Relaxed structures: Tl(0001) on SiO2(0001) (quartz structure)

The metal film is strained to fit the substrate, and the learned potential PET-MAD placed it. DFT then relaxed the substrate's upper half and the film's two nearest planes, with the rest of the film rigid.

The strained film alone (52 Tl atoms), relaxed in r2SCAN+rVV10:
52
Lattice="2.4364 -12.6599 0 12.182 -4.2199 0 0 0 36.0984" pbc="T T F"
Tl 3.337 -2.985 22.444
Tl 12.882 -16.237 22.473
Tl 11.39 -12.962 22.511
Tl 7.827 -12.663 22.54
Tl 4.295 -12.348 22.473
Tl 9.893 -9.715 22.539
Tl 6.339 -9.416 22.47
Tl 2.778 -9.065 22.489
Tl 11.965 -6.811 22.501
Tl 8.381 -6.496 22.542
Tl 4.843 -6.155 22.521
Tl 1.263 -5.821 22.526
Tl 6.891 -3.235 22.514
Tl 11.214 -15.021 25.144
Tl 13.275 -12.1 25.149
Tl 2.577 -11.133 25.129
Tl 4.643 -8.203 25.143
Tl 10.277 -5.62 25.148
Tl 5.19 -2.032 25.141
Tl 1.661 -1.709 25.128
Tl 9.702 -11.779 25.154
Tl 6.123 -11.433 25.152
Tl 11.762 -8.853 25.164
Tl 8.185 -8.537 25.155
Tl 6.714 -5.265 25.163
Tl 3.15 -4.948 25.154
Tl 12.932 -16.182 27.675
Tl 11.433 -12.936 27.675
Tl 7.872 -12.611 27.675
Tl 4.311 -12.287 27.675
Tl 9.933 -9.69 27.675
Tl 6.372 -9.365 27.675
Tl 2.811 -9.041 27.675
Tl 11.995 -6.768 27.675
Tl 8.434 -6.444 27.675
Tl 4.873 -6.119 27.675
Tl 1.312 -5.795 27.675
Tl 6.935 -3.198 27.675
Tl 3.374 -2.873 27.675
Tl 11.245 -14.992 30.433
Tl 13.307 -12.07 30.433
Tl 9.746 -11.746 30.433
Tl 6.185 -11.421 30.433
Tl 2.624 -11.097 30.433
Tl 11.807 -8.824 30.433
Tl 8.246 -8.5 30.433
Tl 4.686 -8.175 30.433
Tl 10.308 -5.578 30.433
Tl 6.747 -5.254 30.433
Tl 3.186 -4.929 30.433
Tl 5.248 -2.007 30.433
Tl 1.687 -1.683 30.433

The substrate's slab alone (126 O and 63 Si atoms), relaxed in r2SCAN+rVV10:
189
Lattice="2.4364 -12.6599 0 12.182 -4.2199 0 0 0 36.0984" pbc="T T F"
O 4.667 -12.94 5.5
O 9.54 -12.94 5.5
O 2.231 -8.72 5.5
O 7.104 -8.72 5.5
O 11.976 -8.72 5.5
O 4.667 -4.5 5.5
O 9.54 -4.5 5.5
O 11.592 -14.593 5.584
O 4.283 -10.373 5.584
O 9.156 -10.373 5.584
O 1.847 -6.153 5.584
O 6.72 -6.153 5.584
O 11.592 -6.153 5.584
O 4.283 -1.933 5.584
O 14.402 -16.203 5.731
O 7.093 -11.983 5.731
O 11.966 -11.983 5.731
O 4.657 -7.763 5.731
O 9.53 -7.763 5.731
O 2.22 -3.543 5.731
O 7.093 -3.543 5.731
Si 6.13 -13.207 6.124
Si 11.003 -13.207 6.124
Si 3.693 -8.987 6.124
Si 8.566 -8.987 6.124
Si 1.257 -4.767 6.124
Si 6.13 -4.767 6.124
Si 11.003 -4.767 6.124
Si 3.755 -11.783 6.151
Si 8.628 -11.783 6.151
Si 13.5 -11.783 6.151
Si 6.191 -7.563 6.151
Si 11.064 -7.563 6.151
Si 3.755 -3.343 6.151
Si 8.628 -3.343 6.151
O 5.986 -13.323 7.739
O 10.858 -13.323 7.739
O 3.549 -9.103 7.739
O 8.422 -9.103 7.739
O 1.113 -4.883 7.739
O 5.986 -4.883 7.739
O 10.858 -4.883 7.739
O 3.887 -11.835 7.778
O 8.759 -11.835 7.778
O 13.632 -11.835 7.778
O 6.323 -7.615 7.778
O 11.196 -7.615 7.778
O 3.887 -3.395 7.778
O 8.759 -3.395 7.778
Si 4.807 -12.791 8.711
Si 9.679 -12.791 8.711
Si 2.37 -8.571 8.711
Si 7.243 -8.571 8.711
Si 12.116 -8.571 8.711
Si 4.807 -4.351 8.711
Si 9.679 -4.351 8.711
O 8.716 -13.954 9.27
O 13.589 -13.954 9.27
O 6.28 -9.734 9.27
O 11.153 -9.734 9.27
O 3.844 -5.514 9.27
O 8.716 -5.514 9.27
O 1.407 -1.294 9.27
O 5.512 -12.103 9.984
O 10.385 -12.103 9.984
O 3.076 -7.883 9.984
O 7.949 -7.883 9.984
O 12.821 -7.883 9.984
O 5.512 -3.663 9.984
O 10.385 -3.663 9.984
Si 13.48 -14.958 10.525
Si 6.171 -10.738 10.525
Si 11.044 -10.738 10.525
Si 3.735 -6.518 10.525
Si 8.607 -6.518 10.525
Si 1.298 -2.298 10.525
Si 6.171 -2.298 10.525
O 10.086 -15.177 11.128
O 2.777 -10.957 11.128
O 7.65 -10.957 11.128
O 12.523 -10.957 11.128
O 5.214 -6.737 11.128
O 10.086 -6.737 11.128
O 2.777 -2.517 11.128
O 7.658 -14.393 11.708
O 12.531 -14.393 11.708
O 5.222 -10.173 11.708
O 10.095 -10.173 11.708
O 2.785 -5.953 11.708
O 7.658 -5.953 11.708
O 0.349 -1.733 11.708
Si 11.051 -14.619 12.306
Si 3.742 -10.399 12.306
Si 8.615 -10.399 12.306
Si 1.306 -6.179 12.306
Si 6.178 -6.179 12.306
Si 11.051 -6.179 12.306
Si 3.742 -1.959 12.306
O 5.687 -13.21 12.927
O 10.559 -13.21 12.927
O 3.25 -8.99 12.927
O 8.123 -8.99 12.927
O 12.996 -8.99 12.927
O 5.687 -4.771 12.927
O 10.559 -4.771 12.927
O 3.749 -11.522 13.474
O 8.621 -11.522 13.474
O 13.494 -11.522 13.474
O 6.185 -7.303 13.474
O 11.058 -7.303 13.474
O 3.749 -3.082 13.474
O 8.621 -3.083 13.474
Si 4.689 -12.678 14.089
Si 9.562 -12.678 14.089
Si 2.252 -8.458 14.089
Si 7.125 -8.458 14.089
Si 11.998 -8.458 14.089
Si 4.689 -4.238 14.089
Si 9.562 -4.238 14.089
O 8.714 -13.94 14.622
O 13.587 -13.939 14.622
O 6.277 -9.72 14.622
O 11.15 -9.72 14.622
O 3.841 -5.5 14.622
O 8.714 -5.5 14.622
O 1.405 -1.28 14.622
O 5.479 -12.071 15.357
O 10.351 -12.071 15.357
O 3.042 -7.851 15.357
O 7.915 -7.851 15.357
O 12.788 -7.852 15.357
O 5.479 -3.632 15.357
O 10.351 -3.632 15.357
Si 13.328 -14.877 15.905
Si 6.019 -10.657 15.905
Si 10.892 -10.657 15.905
Si 3.583 -6.437 15.905
Si 8.455 -6.437 15.905
Si 1.146 -2.217 15.905
Si 6.019 -2.217 15.905
O 2.433 -10.978 16.839
O 7.305 -10.978 16.839
O 12.178 -10.978 16.839
O 4.869 -6.758 16.839
O 9.742 -6.758 16.839
O 2.433 -2.538 16.839
O 7.305 -2.538 16.839
O 7.412 -14.108 16.874
O 12.284 -14.108 16.874
O 4.975 -9.888 16.874
O 9.848 -9.888 16.874
O 2.539 -5.668 16.874
O 7.412 -5.668 16.874
O 12.284 -5.668 16.874
Si 7.432 -13.93 18.487
Si 12.305 -13.931 18.487
Si 2.542 -11.058 18.464
Si 7.415 -11.058 18.464
Si 12.288 -11.058 18.464
Si 4.996 -9.71 18.487
Si 9.869 -9.711 18.487
Si 4.979 -6.838 18.464
Si 9.851 -6.838 18.464
Si 2.56 -5.491 18.487
Si 7.433 -5.491 18.487
Si 12.305 -5.491 18.487
Si 2.542 -2.618 18.464
Si 7.415 -2.618 18.464
O 3.136 -12.486 18.89
O 8.009 -12.486 18.89
O 12.882 -12.486 18.89
O 5.572 -8.266 18.89
O 10.445 -8.266 18.89
O 3.136 -4.046 18.89
O 8.009 -4.046 18.89
O 10.808 -14.113 19.025
O 3.499 -9.893 19.025
O 8.372 -9.893 19.025
O 13.245 -9.893 19.025
O 5.936 -5.673 19.025
O 10.808 -5.673 19.025
O 3.499 -1.453 19.025
O 13.265 -15.065 19.114
O 5.956 -10.845 19.114
O 10.828 -10.845 19.114
O 3.519 -6.625 19.114
O 8.392 -6.625 19.114
O 1.083 -2.405 19.114
O 5.956 -2.405 19.114

The strained film alone (52 Tl atoms), relaxed in r2SCAN+rVV10:
52
Lattice="2.4364 -12.6599 0 12.182 -4.2199 0 0 0 36.0984" pbc="T T F"
Tl 12.894 -16.234 21.741
Tl 11.395 -12.988 21.741
Tl 7.834 -12.663 21.741
Tl 4.273 -12.339 21.741
Tl 9.896 -9.742 21.741
Tl 6.335 -9.417 21.741
Tl 2.774 -9.092 21.741
Tl 11.957 -6.82 21.741
Tl 8.396 -6.495 21.741
Tl 4.836 -6.171 21.741
Tl 1.275 -5.846 21.741
Tl 6.897 -3.249 21.741
Tl 3.336 -2.925 21.741
Tl 11.198 -14.989 24.388
Tl 13.26 -12.068 24.388
Tl 9.699 -11.743 24.388
Tl 6.138 -11.419 24.388
Tl 2.577 -11.094 24.388
Tl 11.76 -8.822 24.388
Tl 8.2 -8.497 24.388
Tl 4.639 -8.172 24.388
Tl 10.261 -5.576 24.388
Tl 6.7 -5.251 24.388
Tl 3.139 -4.926 24.388
Tl 5.201 -2.005 24.388
Tl 1.64 -1.68 24.388
Tl 12.913 -16.204 26.923
Tl 11.414 -12.957 26.923
Tl 7.853 -12.633 26.923
Tl 4.292 -12.308 26.923
Tl 9.915 -9.711 26.923
Tl 6.354 -9.387 26.923
Tl 2.793 -9.062 26.923
Tl 11.976 -6.79 26.923
Tl 8.415 -6.465 26.923
Tl 4.854 -6.141 26.923
Tl 1.293 -5.816 26.923
Tl 6.916 -3.219 26.923
Tl 3.355 -2.895 26.923
Tl 11.226 -15.013 29.681
Tl 13.288 -12.092 29.681
Tl 9.727 -11.767 29.681
Tl 6.166 -11.443 29.681
Tl 2.605 -11.118 29.681
Tl 11.789 -8.846 29.681
Tl 8.228 -8.521 29.681
Tl 4.667 -8.197 29.681
Tl 10.289 -5.6 29.681
Tl 6.728 -5.275 29.681
Tl 3.168 -4.95 29.681
Tl 5.229 -2.029 29.681
Tl 1.668 -1.704 29.681
